Relaxed point defects in NaLi3S2 (P21/m)

Each is one defect in a periodic cell, named by the atoms that it adds and removes. Nearby atoms may have rearranged, and its site needn't be the most stable one. Unless it was free, the lattice is the bulk crystal's, which may come from another functional.

One S vacancy (Li24Na8S15, charge -2, atomic moments summing to 0.6 μB), relaxed in r2SCAN:
47
Lattice="-6.5971 0 7.2328 6.6077 0 7.3566 -6.6024 7.8477 -0.0619" pbc="T T T"
Li -3.516 2.9 1.178
Na -6.731 6.961 2.234
S -4.808 4.781 2.714
Li -2.427 4.932 3.135
Li -2.386 0.977 3.152
Li -4.162 6.928 3.882
Li -4.235 2.926 4.18
S -1.898 2.99 4.529
S -8.501 6.794 4.473
S -1.818 6.833 4.588
Na -6.439 4.89 4.919
Na 0.179 0.966 4.975
Na 0.163 4.915 4.99
Li 3.507 0.993 5.916
Li -3.064 5.113 6.003
Li -3.021 0.993 6.127
S -5.048 2.929 6.548
S 1.62 3.013 6.522
S -4.991 6.793 6.49
S -11.65 6.885 6.513
Li -0.938 2.986 6.741
Li -7.548 6.818 6.69
Li -7.565 2.864 6.772
Li -0.979 6.933 6.854
Li 1.11 0.98 7.77
Li -5.685 4.908 7.776
Li 0.93 4.883 7.823
S -1.308 0.979 7.861
S -8.192 4.851 7.976
S -1.584 4.933 8.045
S 4.753 0.983 8.077
Li -4.877 0.987 8.285
Li -10.128 6.398 8.345
Li -3.525 3.419 8.403
Li -3.566 6.917 8.531
Na -6.75 2.837 9.54
Na -0.233 2.856 9.611
Na -6.848 6.948 9.552
Li -2.678 1.004 9.951
S -4.799 5.032 10.035
S 1.808 0.968 10.178
Li -2.422 4.871 10.434
Li -4.19 2.88 11.184
Li -4.232 6.878 11.498
S -1.821 2.928 11.859
Na 0.135 0.972 12.41
Li -3.057 4.68 13.274

One S vacancy (Li24Na8S15, charge -4, atomic moments summing to 0.6 μB), relaxed in r2SCAN:
47
Lattice="-6.5971 0 7.2328 6.6077 0 7.3566 -6.6024 7.8477 -0.0619" pbc="T T T"
Na -6.755 6.851 2.021
S -4.838 4.857 2.723
Li -2.387 4.906 2.948
S 1.613 0.812 3.022
Li -2.328 0.93 3.068
Li -4.223 2.978 3.989
S -8.437 6.666 4.074
Li -4.221 6.762 4.171
S -1.826 2.993 4.319
S -1.842 6.719 4.525
Na 0.176 4.792 4.965
Na -6.644 4.935 5.029
Na -0.056 0.632 5.275
Li -3.111 1.577 5.742
Li 3.478 0.826 6.026
Li -3.031 4.988 5.979
S -5.099 3.001 6.373
Li -9.102 6.548 6.407
S 1.579 2.819 6.501
S -4.75 6.742 6.523
Li -7.579 2.82 6.641
Li -0.905 2.81 6.811
Li -1.027 6.812 6.751
Li -4.631 0.955 7.706
Li -5.704 4.928 7.704
Li 0.955 4.699 7.777
Li -1.843 0.765 7.937
Li 1.11 0.877 7.861
S -8.149 4.706 7.9
S 4.878 0.92 8.033
S -1.59 4.869 7.976
Li 3.322 2.963 8.179
Li -3.391 3.246 8.236
Li -10.458 6.705 8.641
Li -3.357 6.738 8.562
Na -6.688 2.765 9.403
Na -6.858 6.865 9.407
Na -0.195 2.673 9.628
S -4.785 4.784 9.969
Li -2.526 0.926 10.331
S 1.969 0.885 10.289
Li -2.4 4.641 10.377
Li -4.197 2.84 11.442
Li -4.16 6.735 11.483
S -1.841 2.747 11.825
Na 0.138 0.857 12.296
S -5.211 6.7 13.832

One S vacancy (Li24Na8S15, charge -3, atomic moments summing to 0.9 μB), relaxed in r2SCAN:
47
Lattice="-6.5971 0 7.2328 6.6077 0 7.3566 -6.6024 7.8477 -0.0619" pbc="T T T"
Na -6.751 6.875 2.044
S -4.83 4.852 2.72
S 1.635 0.826 3.041
Li -2.415 0.947 3.023
Li -2.39 4.858 2.99
Li -4.263 2.954 4.016
S -8.477 6.73 4.084
Li -4.22 6.756 4.169
S -1.855 2.956 4.35
S -1.829 6.732 4.499
Na 0.175 4.804 4.963
Na -6.623 4.963 5.027
Na -0.056 0.647 5.245
Li -3.086 1.487 5.803
Li 3.463 0.832 6.032
Li -3.034 4.983 5.969
S -5.073 2.956 6.4
Li -9.109 6.421 6.373
S 1.539 2.817 6.536
S -4.779 6.729 6.514
Li -7.597 2.832 6.645
Li -0.936 2.861 6.732
Li -0.988 6.844 6.736
Li -5.678 4.882 7.706
Li 1.136 0.852 7.822
Li -4.64 0.977 7.817
Li 0.988 4.756 7.759
S -8.158 4.717 7.925
Li -1.784 0.682 7.96
S 4.872 0.925 8.026
S -1.555 4.905 7.957
Li 3.292 2.97 8.214
Li -3.34 3.253 8.256
Li -3.339 6.736 8.518
Li -10.372 6.636 8.642
Na -6.707 2.759 9.43
Na -6.827 6.774 9.419
Na -0.22 2.759 9.559
S -4.773 4.774 9.97
S 1.844 0.889 10.202
Li -2.552 0.934 10.371
Li -2.396 4.694 10.389
Li -4.203 6.737 11.414
Li -4.201 2.86 11.473
S -1.828 2.78 11.796
Na 0.128 0.885 12.317
S -5.114 6.765 13.823

One S vacancy (Li24Na8S15, charge -1, atomic moments summing to 0.3 μB), relaxed in r2SCAN:
47
Lattice="-6.5971 0 7.2328 6.6077 0 7.3566 -6.6024 7.8477 -0.0619" pbc="T T T"
Li -3.468 2.908 1.178
Na -6.692 6.921 2.258
S -4.753 4.904 2.723
Li -2.372 0.985 3.124
Li -2.384 4.9 3.136
Li -4.194 2.962 4.118
Li -4.209 6.861 4.205
S -8.476 6.839 4.447
S -1.829 2.94 4.504
S -1.849 6.856 4.517
Na -6.465 4.916 4.923
Na 0.245 0.939 4.963
Na 0.135 4.929 5.052
Li -3.044 0.931 6.026
Li 3.489 1.079 5.984
Li -3.098 5.003 6.046
S -5.018 2.98 6.424
S -11.637 6.904 6.5
S 1.601 2.969 6.584
S -5.014 6.802 6.595
Li -7.547 2.93 6.738
Li -0.926 2.92 6.747
Li -7.564 6.838 6.705
Li -1.012 6.913 6.813
Li 1.028 0.975 7.812
Li -5.603 4.869 7.826
Li 0.98 4.898 7.84
Li -5.394 1.069 7.864
S -1.54 0.954 7.981
S -8.203 4.881 7.977
S -1.584 4.895 8.022
S 5.002 1.009 8.116
Li -3.333 3.015 8.252
Li -10.071 6.637 8.369
Li -3.572 6.874 8.581
Na -6.788 6.93 9.549
Na -6.668 2.916 9.576
Na -0.195 2.911 9.613
S 1.847 1.007 10.12
S -4.836 5.038 10.13
Li -2.704 1.057 10.257
Li -2.463 4.852 10.388
Li -4.216 2.9 11.22
Li -4.228 6.903 11.489
S -1.859 2.93 11.838
Na 0.126 0.98 12.318
Li -3.08 4.74 13.28

One S vacancy (Li24Na8S15, charge +2), relaxed in r2SCAN:
47
Lattice="-6.5971 0 7.2328 6.6077 0 7.3566 -6.6024 7.8477 -0.0619" pbc="T T T"
Li -3.449 3.289 1.151
Na -6.77 6.899 2.237
S -4.753 4.931 2.722
Li -2.455 0.983 3.021
Li -2.38 4.938 3.164
Li -4.234 2.993 4.091
Li -4.204 6.851 4.16
S -8.468 6.909 4.445
S -1.865 2.904 4.508
S -1.847 6.87 4.515
Na 0.235 0.985 4.914
Na -6.434 4.871 4.893
Na 0.156 4.939 4.945
Li -3.449 0.975 5.626
Li 3.662 0.993 6.044
Li -3.127 4.748 6.031
Li -9.728 5.055 5.966
S -11.626 6.849 6.435
S -5.019 2.962 6.498
S -5.061 6.884 6.539
S 1.544 2.928 6.598
Li -0.879 3.082 6.624
Li -7.48 6.723 6.557
Li -7.613 2.989 6.728
Li -1.019 6.825 6.791
Li -5.589 0.981 7.728
Li -5.686 4.911 7.743
Li 0.919 4.898 7.803
Li 1.769 0.98 7.902
S -8.23 5.031 7.991
S 4.967 0.982 8.08
S -1.625 4.773 8.057
Li -3.446 6.527 8.452
Li -10.343 6.646 8.518
Li -3.733 3.178 8.579
Na -6.77 2.915 9.529
Na -6.659 6.823 9.578
Na -0.049 2.988 9.651
S -4.607 0.983 9.919
S -4.749 4.881 10.016
S 1.754 0.982 10.233
Li -2.372 4.88 10.462
Li -2.441 0.984 10.672
Li -4.231 6.812 11.385
Li -4.201 2.959 11.452
S -1.846 2.942 11.811
Na 0.091 0.98 12.372

One S vacancy (Li48Na16S31), relaxed in r2SCAN:
95
Lattice="-6.5971 7.8477 7.2328 6.5971 7.8477 -7.2328 -6.6077 7.8477 -7.3566" pbc="T T T"
Na -0.161 14.708 -12.298
S 1.815 12.752 -11.791
Li -2.414 12.743 -11.473
Li -2.4 16.674 -11.475
S -1.842 14.707 -10.102
Na 0.122 12.732 -9.568
Li -3.117 16.672 -8.554
Li -3.111 12.73 -8.544
S -5.037 10.795 -8.089
S -5.026 14.713 -8.093
S -5.027 18.634 -8.095
S 1.596 10.792 -8.029
Li -1.035 10.706 -7.775
Li -1.01 14.703 -7.819
Li -5.597 8.826 -6.833
Li 1.101 8.827 -6.777
Li 0.981 12.739 -6.769
Li -5.643 12.766 -6.841
Li -5.619 16.674 -6.839
Li -5.645 20.582 -6.845
S -1.603 12.73 -6.558
S -1.605 16.672 -6.564
S 5.008 8.824 -6.5
Li -3.592 6.744 -6.079
Li -3.607 10.89 -6.059
Li -3.514 14.713 -6.103
Li -3.514 18.632 -6.109
Li 3.107 6.847 -6.034
Li 3.11 10.807 -6.034
Na -6.76 10.79 -5.065
Na -6.767 14.726 -5.057
Na -6.766 18.622 -5.056
Na -0.148 6.884 -5.005
Na -0.15 10.765 -5.003
Na -0.151 14.707 -5.009
S -4.77 8.828 -4.552
S -4.785 12.746 -4.554
S -4.777 16.674 -4.552
S 1.825 4.905 -4.485
S 1.847 8.825 -4.477
S 1.824 12.747 -4.487
Li -2.402 4.906 -4.184
Li -2.417 8.824 -4.209
Li -2.404 12.746 -4.184
Li -9.01 12.758 -4.243
Li -9.021 16.674 -4.241
Li -2.404 16.676 -4.191
Li -4.217 6.864 -3.163
Li -4.22 10.787 -3.157
Li -4.21 14.711 -3.17
Li -4.207 18.637 -3.173
Li 2.397 6.86 -3.104
Li 2.396 10.789 -3.106
S -8.44 10.793 -2.866
S -8.455 14.717 -2.856
S -8.455 18.63 -2.856
S -1.851 6.867 -2.803
S -1.852 10.785 -2.803
S -1.84 14.71 -2.811
Na 0.131 4.909 -2.293
Na -6.468 8.825 -2.347
Na 0.13 8.825 -2.299
Na 0.128 12.744 -2.301
Na -6.482 12.767 -2.328
Na -6.463 16.676 -2.346
Li -3.112 4.903 -1.251
Li -3.111 8.826 -1.26
Li -9.706 12.766 -1.32
Li -9.732 16.671 -1.334
Li -3.09 16.673 -1.266
Li -3.115 12.751 -1.249
S -11.633 14.706 -0.859
S -5.022 6.861 -0.791
S -5.026 10.793 -0.789
S -5.005 14.708 -0.795
Li -7.608 10.793 -0.584
Li -1.002 2.942 -0.523
Li -1.01 6.869 -0.522
Li -1.011 10.782 -0.523
Li -1.003 14.708 -0.524
Li -7.628 14.796 -0.545
Li -5.614 8.825 0.462
Li -5.616 12.762 0.465
S -1.598 4.904 0.736
S -1.602 8.826 0.739
S -1.6 12.747 0.738
S -8.201 12.771 0.673
Li -3.508 6.861 1.194
Li -3.51 10.789 1.194
Na -6.745 10.793 2.223
S -4.779 8.827 2.749
Li -4.214 6.861 4.122
Li -4.214 10.791 4.126
S -8.437 10.791 4.423
Na -6.465 8.828 4.947

One S vacancy (Li48Na16S31, charge +1, atomic moments summing to 0.2 μB), relaxed in r2SCAN:
95
Lattice="-6.5971 7.8477 7.2328 6.5971 7.8477 -7.2328 -6.6077 7.8477 -7.3566" pbc="T T T"
Na -0.172 14.725 -12.316
S 1.813 12.756 -11.799
Li -2.394 12.726 -11.46
Li -2.439 16.676 -11.521
S -1.844 14.706 -10.114
Na 0.127 12.76 -9.609
Li -3.119 16.674 -8.57
Li -3.123 12.732 -8.548
S -5.02 10.793 -8.1
S -5.018 14.707 -8.093
S -5.017 18.645 -8.094
S 1.573 10.804 -8.025
Li -0.962 10.792 -7.843
Li -1.021 14.704 -7.831
Li -5.611 8.829 -6.86
Li -5.653 12.776 -6.852
Li -5.652 20.576 -6.852
Li 1.449 8.829 -6.762
Li 0.962 12.765 -6.783
Li -5.599 16.676 -6.841
S -1.6 12.693 -6.552
S -1.608 16.674 -6.569
S 5.001 8.827 -6.519
Li 3.145 6.642 -6.058
Li 3.148 11.012 -6.062
Li -3.523 14.727 -6.105
Li -3.522 18.623 -6.107
Li -3.674 6.672 -6.036
Li -3.675 10.985 -6.032
Na -6.768 10.777 -5.082
Na -6.759 14.739 -5.063
Na -6.758 18.614 -5.062
Na -0.085 6.853 -4.981
Na -0.088 10.803 -4.978
Na -0.146 14.719 -5.013
S -4.703 8.827 -4.615
S -4.785 12.747 -4.564
S -4.767 16.676 -4.557
S 1.847 4.895 -4.506
S 1.847 12.761 -4.506
S 1.788 8.828 -4.436
Li -9.005 16.675 -4.275
Li -2.401 4.901 -4.181
Li -8.99 12.776 -4.23
Li -2.401 12.756 -4.179
Li -2.398 16.676 -4.209
Li -2.432 8.829 -4.036
Li -4.216 6.859 -3.162
Li -4.218 10.795 -3.16
Li -4.202 14.713 -3.177
Li -4.202 18.638 -3.179
Li 2.4 6.859 -3.103
Li 2.402 10.795 -3.105
S -8.44 10.796 -2.881
S -1.84 6.862 -2.814
S -1.841 10.796 -2.812
S -8.447 14.744 -2.843
S -1.837 14.712 -2.81
S -8.448 18.605 -2.843
Na -6.471 8.826 -2.383
Na -6.47 12.744 -2.372
Na -6.424 16.676 -2.372
Na 0.143 4.912 -2.297
Na 0.138 8.832 -2.253
Na 0.149 12.747 -2.299
Li -9.842 16.676 -1.505
Li -3.103 4.936 -1.274
Li -3.104 12.721 -1.272
Li -9.718 12.769 -1.317
Li -2.966 16.674 -1.346
Li -3.125 8.829 -1.218
S -11.616 14.712 -0.867
S -5.025 6.869 -0.808
S -5.026 10.787 -0.807
S -5.026 14.7 -0.792
Li -7.618 10.796 -0.598
Li -7.56 14.709 -0.612
Li -0.987 2.946 -0.529
Li -0.996 6.874 -0.525
Li -0.996 10.783 -0.524
Li -0.988 14.708 -0.528
Li -5.634 12.738 0.449
Li -5.633 8.828 0.451
S -1.6 4.911 0.727
S -1.594 8.828 0.731
S -1.6 12.744 0.729
S -8.196 12.808 0.681
Li -3.513 6.867 1.179
Li -3.514 10.786 1.18
Na -6.745 10.785 2.218
S -4.767 8.828 2.753
Li -4.211 6.849 4.099
Li -4.214 10.806 4.1
S -8.434 10.792 4.422
Na -6.47 8.826 4.929
